Relaxed surfaces of Sn3Zr2N4Hf4 (P3m1)

Miller indices refer to the conventional cell with roughly a = 3.2 Å, c = 23.0 Å. A slab's termination, or an adsorbate's site, needn't be the most stable one. Unless it was free, the lattice is the bulk crystal's, which may come from another functional.

A (0001) slab (4 Hf, 4 N, 3 Sn and 2 Zr atoms), relaxed in RPBE with the first 7 atoms held:
13
Lattice="3.2515 0 0 -1.6257 2.8159 0 0 0 35.489" pbc="T T F"
Sn 0 1.877 6.075
Zr 0 0 8.733
N 0 1.877 10.127
Hf 1.626 0.939 11.377
N 0 0 12.663
Hf 0 1.877 14.046
Sn 0 0 16.499
Zr 0 1.877 18.966
N 0 0 20.375
Hf 1.626 0.939 21.661
N 0 1.877 22.935
Hf 0 0 24.285
Sn 0 1.877 26.915

A (0001) slab with H added as an adsorbate (1 H, 16 Hf, 16 N, 12 Sn and 8 Zr atoms), relaxed in RPBE with the first 28 atoms held:
53
Lattice="6.5029 0 0 -3.2515 5.6317 0 0 0 35.489" pbc="T T F"
Sn 0 1.877 6.09
Sn 3.251 1.877 6.09
Sn -1.626 4.693 6.09
Sn 1.626 4.693 6.09
Hf 0 0 8.72
Hf 3.251 0 8.72
Hf -1.626 2.816 8.72
Hf 1.626 2.816 8.72
N 0 1.877 10.072
N 3.251 1.877 10.072
N -1.626 4.693 10.072
N 1.626 4.693 10.072
Hf 1.626 0.939 11.344
Hf 4.877 0.939 11.344
Hf 0 3.754 11.344
Hf 3.251 3.754 11.344
N 0 0 12.611
N 3.251 0 12.611
N -1.626 2.816 12.611
N 1.626 2.816 12.611
Zr 0 1.877 14.021
Zr 3.251 1.877 14.021
Zr -1.626 4.693 14.021
Zr 1.626 4.693 14.021
Sn 0 0 16.49
Sn 3.251 0 16.49
Sn -1.626 2.816 16.49
Sn 1.626 2.816 16.49
Hf 0 1.877 18.945
Hf 3.251 1.876 18.942
Hf -1.625 4.694 18.942
Hf 1.625 4.694 18.942
N 0 0 20.319
N 3.251 0 20.321
N -1.626 2.816 20.319
N 1.626 2.816 20.319
Hf 1.624 0.939 21.619
Hf 4.879 0.939 21.619
Hf 0 3.753 21.619
Hf 3.251 3.754 21.615
N 0 1.877 22.879
N 3.251 1.881 22.871
N -1.629 4.691 22.871
N 1.629 4.691 22.871
Zr 3.251 0 24.235
Zr 1.639 2.824 24.274
Zr 4.864 2.824 24.274
Zr 3.251 5.616 24.274
Sn 0 1.877 26.701
Sn 3.251 1.879 26.888
Sn -1.627 4.692 26.888
Sn 1.627 4.692 26.888
H 0 1.877 28.426

A (0001) slab with H added as an adsorbate (1 H, 16 Hf, 16 N, 12 Sn and 8 Zr atoms), relaxed in RPBE with the first 28 atoms held:
53
Lattice="6.5029 0 0 -3.2515 5.6317 0 0 0 35.489" pbc="T T F"
Sn 0 1.877 6.075
Sn 3.251 1.877 6.075
Sn -1.626 4.693 6.075
Sn 1.626 4.693 6.075
Zr 0 0 8.733
Zr 3.251 0 8.733
Zr -1.626 2.816 8.733
Zr 1.626 2.816 8.733
N 0 1.877 10.127
N 3.251 1.877 10.127
N -1.626 4.693 10.127
N 1.626 4.693 10.127
Hf 1.626 0.939 11.377
Hf 4.877 0.939 11.377
Hf 0 3.754 11.377
Hf 3.251 3.754 11.377
N 0 0 12.663
N 3.251 0 12.663
N -1.626 2.816 12.663
N 1.626 2.816 12.663
Hf 0 1.877 14.046
Hf 3.251 1.877 14.046
Hf -1.626 4.693 14.046
Hf 1.626 4.693 14.046
Sn 0 0 16.499
Sn 3.251 0 16.499
Sn -1.626 2.816 16.499
Sn 1.626 2.816 16.499
Zr 0 1.877 18.971
Zr 3.251 1.875 18.968
Zr -1.624 4.694 18.968
Zr 1.624 4.694 18.968
N 0 0 20.379
N 3.251 0 20.38
N -1.625 2.816 20.379
N 1.625 2.816 20.379
Hf 1.624 0.939 21.661
Hf 4.879 0.939 21.661
Hf 0 3.753 21.661
Hf 3.251 3.754 21.654
N 0 1.877 22.95
N 3.251 1.88 22.932
N -1.628 4.692 22.932
N 1.628 4.692 22.932
Hf 3.251 0 24.26
Hf 1.645 2.827 24.298
Hf 4.858 2.827 24.298
Hf 3.251 5.609 24.298
Sn 0 1.877 26.704
Sn 3.251 1.87 26.879
Sn -1.62 4.697 26.879
Sn 1.62 4.697 26.879
H 0 1.877 28.428

A (0001) slab with H added as an adsorbate (1 H, 16 Hf, 16 N, 12 Sn and 8 Zr atoms), relaxed in RPBE with the first 28 atoms held:
53
Lattice="6.5029 0 0 -3.2515 5.6317 0 0 0 35.489" pbc="T T F"
Sn 0 1.877 6.075
Sn 3.251 1.877 6.075
Sn -1.626 4.693 6.075
Sn 1.626 4.693 6.075
Zr 0 0 8.733
Zr 3.251 0 8.733
Zr -1.626 2.816 8.733
Zr 1.626 2.816 8.733
N 0 1.877 10.127
N 3.251 1.877 10.127
N -1.626 4.693 10.127
N 1.626 4.693 10.127
Hf 1.626 0.939 11.377
Hf 4.877 0.939 11.377
Hf 0 3.754 11.377
Hf 3.251 3.754 11.377
N 0 0 12.663
N 3.251 0 12.663
N -1.626 2.816 12.663
N 1.626 2.816 12.663
Hf 0 1.877 14.046
Hf 3.251 1.877 14.046
Hf -1.626 4.693 14.046
Hf 1.626 4.693 14.046
Sn 0 0 16.499
Sn 3.251 0 16.499
Sn -1.626 2.816 16.499
Sn 1.626 2.816 16.499
Zr 0 1.877 18.969
Zr 3.251 1.877 18.969
Zr -1.626 4.693 18.969
Zr 1.626 4.693 18.981
N -1.626 2.816 20.391
N 1.626 2.818 20.379
N 0.002 5.631 20.379
N 3.25 5.631 20.379
Hf 1.626 0.939 21.632
Hf 4.877 0.939 21.658
Hf -0.001 3.754 21.658
Hf 3.252 3.754 21.658
N 0.004 1.875 22.938
N 3.248 1.875 22.938
N -1.626 4.698 22.938
N 1.626 4.693 22.932
Hf -1.626 2.816 24.299
Hf 1.626 2.819 24.288
Hf 0.003 5.63 24.288
Hf 3.249 5.63 24.288
H 1.626 0.939 24.972
Sn 1.626 4.693 26.822
Sn -0.042 1.901 27
Sn 3.293 1.901 27
Sn -1.626 4.645 27
